Relaxed structures: I4/mcm Ni2B(101) on Fd-3m Si(110)

4 cells of Ni2B(101) on 3 of Si(110), with [10-1] along [1-1-2]; the film is strained by +2.9% and −4.5% in the plane and +1.1% along its normal. The learned potential PET-MAD placed the film on the substrate, for up to three pairs of terminations. DFT then relaxed up to 6 Å on each side of the interface, with the rest of the substrate held and the rest of the film rigid, and the same atoms of each slab alone.

The interface (28 B, 6 H, 56 Ni and 72 Si atoms), relaxed in r2SCAN+rVV10:
162
Lattice="3.8403 5.431 0 -7.6806 5.431 0 0 0 48" pbc="T T F"
H 0.008 2.223 7.088
H -5.749 4.58 7.088
H -1.909 4.58 7.088
H 1.932 4.58 7.088
H -3.832 7.654 7.088
H 0.008 7.654 7.088
Si 0.008 1.355 8.305
Si -5.753 5.451 8.303
Si -1.913 5.451 8.303
Si 1.927 5.451 8.303
Si -3.832 6.786 8.305
Si 0.008 6.786 8.305
Si -3.835 2.723 10.204
Si 0.006 2.723 10.204
Si -5.754 4.077 10.203
Si -1.914 4.077 10.203
Si 1.927 4.077 10.203
Si -3.835 8.154 10.204
Si 0.004 1.359 12.116
Si -5.758 5.435 12.118
Si -1.918 5.435 12.118
Si 1.922 5.435 12.118
Si -3.836 6.79 12.116
Si 0.004 6.79 12.116
Si -3.84 2.716 14.031
Si 0 2.716 14.031
Si -5.76 4.073 14.031
Si -1.92 4.073 14.031
Si 1.92 4.073 14.031
Si -3.84 8.146 14.031
Si 0 1.358 15.951
Si -5.76 5.431 15.951
Si -1.92 5.431 15.951
Si 1.92 5.431 15.951
Si -3.84 6.789 15.951
Si 0 6.789 15.951
Si -3.84 2.716 17.871
Si 0 2.716 17.871
Si -5.76 4.073 17.871
Si -1.92 4.073 17.871
Si 1.92 4.073 17.871
Si -3.84 8.146 17.871
Si 0 1.358 19.791
Si -5.76 5.431 19.791
Si -1.92 5.431 19.791
Si 1.92 5.431 19.791
Si -3.84 6.789 19.791
Si 0 6.789 19.791
Si -3.84 2.716 21.712
Si 0 2.716 21.712
Si -5.76 4.073 21.712
Si -1.92 4.073 21.712
Si 1.92 4.073 21.712
Si -3.84 8.146 21.712
Si 0 1.358 23.632
Si -5.76 5.431 23.632
Si -1.92 5.431 23.632
Si 1.92 5.431 23.632
Si -3.84 6.789 23.632
Si 0 6.789 23.632
Si -3.793 2.836 25.449
Si 1.877 3.998 25.476
Si -1.939 9.457 25.531
Si -0.032 2.654 25.599
Si -3.876 8.113 25.551
Si -1.878 4.178 25.661
Si 1.785 5.431 27.289
Si 0.026 1.057 27.384
Si 0.058 6.997 27.355
Si -4.013 6.842 27.524
Si -5.709 5.152 27.577
Si -1.922 5.714 27.579
Si 1.184 4.314 29.226
Si -3.236 2.705 29.349
Si 0.369 2.112 29.382
Si -4.763 7.985 29.5
Si -5.491 4.032 29.789
Si -1.662 5.274 29.877
Ni -1.267 3.161 30.704
Ni -5.101 6.119 30.806
Ni -1.158 7.374 30.761
Ni 2.656 4.551 30.873
Ni -3.448 4.265 30.975
Ni 0.357 5.437 31.035
B -3.019 6.317 31.181
Ni -3.329 8.33 31.152
B -6.817 4.945 31.257
B 0.848 7.495 31.27
Ni 0.344 1.433 31.45
B 0.827 3.481 31.354
Ni -5.435 3.98 32.444
Ni -1.697 5.261 32.42
Ni 2.098 6.58 32.466
Ni -5.447 8.026 32.483
B -2.273 3.192 32.647
B 1.61 4.572 32.698
B -2.213 7.306 32.66
B -6.008 5.962 32.75
Ni -0.219 3.401 32.998
Ni -3.958 6.142 32.986
Ni -0.167 7.485 33.007
Ni -3.983 10.24 33.007
Ni 0.398 1.447 34.092
Ni -3.436 4.152 34.063
Ni 0.38 5.486 34.068
Ni -3.43 8.244 34.06
B -5.226 7.086 34.337
B -1.393 8.459 34.331
B -1.404 4.397 34.35
B 2.437 5.741 34.367
Ni -1.879 2.313 34.585
Ni 1.968 3.667 34.6
Ni -5.712 5.019 34.595
Ni -1.878 6.389 34.573
Ni -0.093 3.495 35.682
Ni -3.934 6.211 35.682
Ni -0.093 7.569 35.682
Ni -3.934 10.284 35.682
B -0.57 1.424 35.944
B -4.411 4.14 35.944
B -0.57 5.498 35.944
B -4.411 8.213 35.944
Ni -2.363 4.355 36.206
Ni 1.477 5.713 36.206
Ni -6.204 7.071 36.206
Ni -2.363 8.428 36.206
Ni -1.823 2.36 37.301
Ni 2.017 3.718 37.301
Ni -5.664 5.076 37.301
Ni -1.823 6.433 37.301
B 0.223 2.583 37.558
B -3.617 5.299 37.558
B 0.223 6.657 37.558
B -3.617 9.372 37.558
Ni -0.252 0.515 37.797
Ni -4.092 3.231 37.797
Ni -0.252 4.588 37.797
Ni -4.092 7.304 37.797
Ni -2.302 4.414 38.863
Ni 1.539 5.772 38.863
Ni -6.142 7.13 38.863
Ni -2.302 8.487 38.863
B -2.798 2.368 39.19
B 1.042 3.726 39.19
B -6.638 5.084 39.19
B -2.798 6.441 39.19
Ni -0.73 2.563 39.455
Ni -4.57 5.279 39.455
Ni -0.73 6.637 39.455
Ni -4.57 9.352 39.455
Ni -0.169 0.557 40.544
Ni -4.009 3.272 40.544
Ni -0.169 4.63 40.544
Ni -4.009 7.346 40.544
B -2 3.511 40.71
B 1.84 4.869 40.71
B -5.84 6.227 40.71
B -2 7.585 40.71
Ni 1.389 2.813 40.936
Ni -2.451 5.529 40.936
Ni 1.389 6.886 40.936
Ni -2.451 9.602 40.936

The strained slab of I4/mcm Ni2B(101) alone (28 B and 56 Ni atoms), relaxed in r2SCAN+rVV10:
84
Lattice="3.8403 5.431 0 -7.6806 5.431 0 0 0 23.04" pbc="T T F"
Ni -1.234 3.219 6.513
Ni 2.606 4.577 6.513
Ni -5.074 5.935 6.513
Ni -1.234 7.292 6.513
B 0.82 3.448 6.762
B -3.02 6.164 6.762
B 0.82 7.521 6.762
B -3.02 10.237 6.762
Ni 0.355 1.349 6.916
Ni -3.485 4.064 6.916
Ni 0.355 5.422 6.916
Ni -3.485 8.137 6.916
Ni -1.714 5.261 8.012
Ni 2.127 6.619 8.012
Ni -5.554 7.977 8.012
Ni -1.713 9.335 8.012
B -2.223 3.203 8.256
B 1.618 4.561 8.256
B -6.063 5.918 8.256
B -2.223 7.276 8.256
Ni -0.151 3.412 8.585
Ni -3.991 6.127 8.585
Ni -0.151 7.485 8.585
Ni -3.991 10.2 8.585
Ni 0.38 1.422 9.654
Ni -3.46 4.137 9.654
Ni 0.38 5.495 9.654
Ni -3.46 8.21 9.654
B -1.413 4.362 9.916
B 2.428 5.719 9.916
B -5.253 7.077 9.916
B -1.413 8.435 9.916
Ni -1.889 2.295 10.149
Ni 1.951 3.653 10.149
Ni -5.729 5.011 10.149
Ni -1.889 6.369 10.149
Ni -0.105 3.486 11.258
Ni -3.945 6.201 11.258
Ni -0.105 7.559 11.258
Ni -3.945 10.275 11.258
B -0.582 1.415 11.521
B -4.422 4.13 11.521
B -0.582 5.488 11.521
B -4.422 8.204 11.521
Ni -2.375 4.346 11.783
Ni 1.466 5.704 11.783
Ni -6.215 7.061 11.783
Ni -2.375 8.419 11.783
Ni -1.835 2.351 12.878
Ni 2.006 3.709 12.878
Ni -5.675 5.066 12.878
Ni -1.835 6.424 12.878
B 0.212 2.574 13.135
B -3.628 5.29 13.135
B 0.212 6.647 13.135
B -3.628 9.363 13.135
Ni -0.263 0.506 13.374
Ni -4.103 3.221 13.374
Ni -0.263 4.579 13.374
Ni -4.103 7.295 13.374
Ni -2.313 4.405 14.44
Ni 1.527 5.762 14.44
Ni -6.153 7.12 14.44
Ni -2.313 8.478 14.44
B -2.809 2.359 14.767
B 1.031 3.716 14.767
B -6.649 5.074 14.767
B -2.809 6.432 14.767
Ni -0.741 2.554 15.032
Ni -4.582 5.269 15.032
Ni -0.741 6.627 15.032
Ni -4.582 9.343 15.032
Ni -0.18 0.548 16.121
Ni -4.021 3.263 16.121
Ni -0.18 4.621 16.121
Ni -4.021 7.336 16.121
B -2.011 3.502 16.287
B 1.829 4.86 16.287
B -5.852 6.217 16.287
B -2.011 7.575 16.287
Ni 1.378 2.804 16.512
Ni -2.463 5.519 16.512
Ni 1.378 6.877 16.512
Ni -2.463 9.593 16.512
